Relaxed surfaces of ReN3Ca3 (Cmcm)

Miller indices refer to the conventional cell with roughly a = 8.6 Å, b = 10.3 Å, c = 5.1 Å. A slab's termination, or an adsorbate's site, needn't be the most stable one. Unless it was free, the lattice is the bulk crystal's, which may come from another functional.

A (010) slab (18 Ca, 18 N and 6 Re atoms), relaxed in r2SCAN:
42
Lattice="5.062 0 0 0 8.5434 0 0 0 28.1695" pbc="T T F"
Ca 1.266 0 7.449
Ca 3.797 2.369 7.691
Ca 3.797 6.175 7.691
N 3.797 0 7.777
N 1.266 2.497 7.803
N 1.266 6.046 7.803
Re 1.266 4.272 8.358
Re 3.797 0 9.689
N 3.797 1.792 10.225
N 3.797 6.751 10.225
N 1.266 4.272 10.26
Ca 1.266 1.81 10.356
Ca 3.797 4.272 10.442
Ca 1.266 6.733 10.356
Ca 1.266 4.272 12.618
Ca 3.797 1.823 12.716
Ca 3.797 6.721 12.716
N 3.797 4.272 12.839
N 1.266 1.77 12.852
N 1.266 6.773 12.852
Re 1.266 0 13.433
Re 3.797 4.272 14.736
N 1.266 0 15.33
N 3.797 2.501 15.317
N 3.797 6.042 15.317
Ca 1.266 2.449 15.454
Ca 1.266 6.094 15.454
Ca 3.797 0 15.551
Ca 1.266 0 17.728
Ca 3.797 2.462 17.814
Ca 3.797 6.082 17.814
N 3.797 0 17.909
N 1.266 2.48 17.944
N 1.266 6.064 17.944
Re 1.266 4.272 18.48
Re 3.797 0 19.811
N 3.797 1.775 20.366
N 1.266 4.272 20.393
N 3.797 6.769 20.366
Ca 1.266 1.903 20.478
Ca 1.266 6.64 20.478
Ca 3.797 4.272 20.721

A (001) slab (18 Ca, 18 N and 6 Re atoms), relaxed in r2SCAN:
42
Lattice="6.6572 0 0 -1.1753 6.5527 0 0 0 27.6751" pbc="T T F"
N 2.087 0.484 7.508
Ca 0.313 2.15 7.523
Ca 3.58 2.575 7.468
N 5.374 4.413 7.508
Ca 3.421 5.865 7.523
N 1.751 4.105 7.56
Re 0.328 5.295 7.582
Re 5.183 1.233 10.013
N 0.128 2.187 10.007
N 3.718 2.459 10.003
N 3.352 6.04 10.007
Ca 2.085 0.626 10.055
Ca 1.901 3.979 10.061
Ca 5.234 4.39 10.055
N 2.121 0.518 12.572
Ca 0.251 2.158 12.56
Ca 3.579 2.575 12.569
N 1.75 4.105 12.578
N 5.347 4.374 12.572
Re 0.287 5.33 12.585
Ca 3.402 5.925 12.56
Ca 2.08 0.628 15.115
Re 5.195 1.223 15.09
N 0.135 2.179 15.103
N 3.732 2.447 15.097
Ca 1.903 3.978 15.106
Ca 5.231 4.395 15.115
N 3.361 6.035 15.103
Ca 0.248 2.163 17.62
Ca 3.581 2.574 17.614
Ca 3.397 5.927 17.62
N 2.13 0.512 17.668
N 1.764 4.094 17.672
N 5.354 4.366 17.668
Re 0.299 5.319 17.662
Re 5.154 1.258 20.093
N 3.731 2.448 20.116
Ca 2.061 0.687 20.152
N 0.108 2.14 20.167
Ca 1.902 3.978 20.207
Ca 5.169 4.402 20.152
N 3.395 6.069 20.167

A (100) slab (18 Ca, 18 N and 6 Re atoms), relaxed in r2SCAN:
42
Lattice="5.062 0 0 0 10.2121 0 0 0 27.2118" pbc="T T F"
Ca 1.266 3.957 7.445
Ca 3.797 6.255 7.445
N 3.797 3.996 7.688
N 1.266 6.216 7.688
Re 3.797 3.074 9.257
Re 1.266 7.138 9.257
Ca 1.266 1.083 9.417
Ca 3.797 9.129 9.417
N 3.797 1.228 9.469
N 1.266 8.985 9.469
N 3.797 3.806 11.006
N 1.266 6.406 11.006
Ca 1.266 3.936 11.145
Ca 3.797 6.276 11.145
Ca 3.797 1.197 11.823
Ca 1.266 9.015 11.823
N 1.266 1.299 11.861
N 3.797 8.914 11.861
Re 1.266 1.926 13.606
N 1.266 3.841 13.606
Ca 3.797 4.02 13.606
Ca 1.266 6.192 13.606
N 3.797 6.372 13.606
Re 3.797 8.286 13.606
Ca 3.797 1.197 15.389
N 1.266 1.299 15.351
N 3.797 8.914 15.351
Ca 1.266 9.015 15.389
Ca 1.266 3.936 16.067
Ca 3.797 6.276 16.067
N 3.797 3.806 16.206
N 1.266 6.406 16.206
N 3.797 1.228 17.743
N 1.266 8.985 17.743
Ca 1.266 1.083 17.795
Ca 3.797 9.129 17.795
Re 3.797 3.074 17.955
Re 1.266 7.138 17.955
N 3.797 3.996 19.524
N 1.266 6.216 19.524
Ca 1.266 3.957 19.766
Ca 3.797 6.255 19.766

A (111) slab (18 Ca, 18 N and 6 Re atoms), relaxed in r2SCAN:
42
Lattice="6.6572 0 0 1.1753 8.2802 0 0 0 26.3971" pbc="T T F"
Ca 1.433 2.656 7.551
Ca 4.785 2.295 7.749
N 5.736 6.256 8.123
Ca 3.358 5.647 8.477
N 2.929 1.255 8.753
N 6.601 1.057 8.854
Re 6.342 4.882 9.023
N 1.451 4.361 9.359
Re 1.498 0.31 9.52
N 4.9 3.914 9.711
Ca 5.796 8.029 9.677
N 3.275 7.102 10.453
Ca 3.032 2.851 10.618
Ca 6.35 2.393 10.987
Ca 1.452 5.813 11.51
Ca 4.753 5.467 11.765
N 4.492 1.142 11.874
Ca 2.12 0.29 12.586
N 2.914 4.282 12.704
N 6.514 4.057 12.862
Re 6.381 8.065 12.93
Re 1.452 3.31 13.467
N 1.319 7.317 13.535
N 4.918 7.093 13.694
Ca 4.538 2.805 13.811
N 2.166 1.952 14.523
Ca 3.079 5.908 14.633
Ca 6.381 5.562 14.887
Ca 0.307 0.702 15.41
Ca 3.626 0.244 15.779
N 4.557 4.273 15.944
Ca 2.036 3.346 16.721
N 2.932 7.461 16.686
Re 5.159 2.784 16.877
N 6.381 7.014 17.038
Re 1.49 6.493 17.374
N 6.714 2.038 17.543
N 3.728 1.84 17.645
Ca 4.475 5.728 17.92
N 2.096 5.119 18.274
Ca 1.872 0.799 18.648
Ca 5.225 0.439 18.846
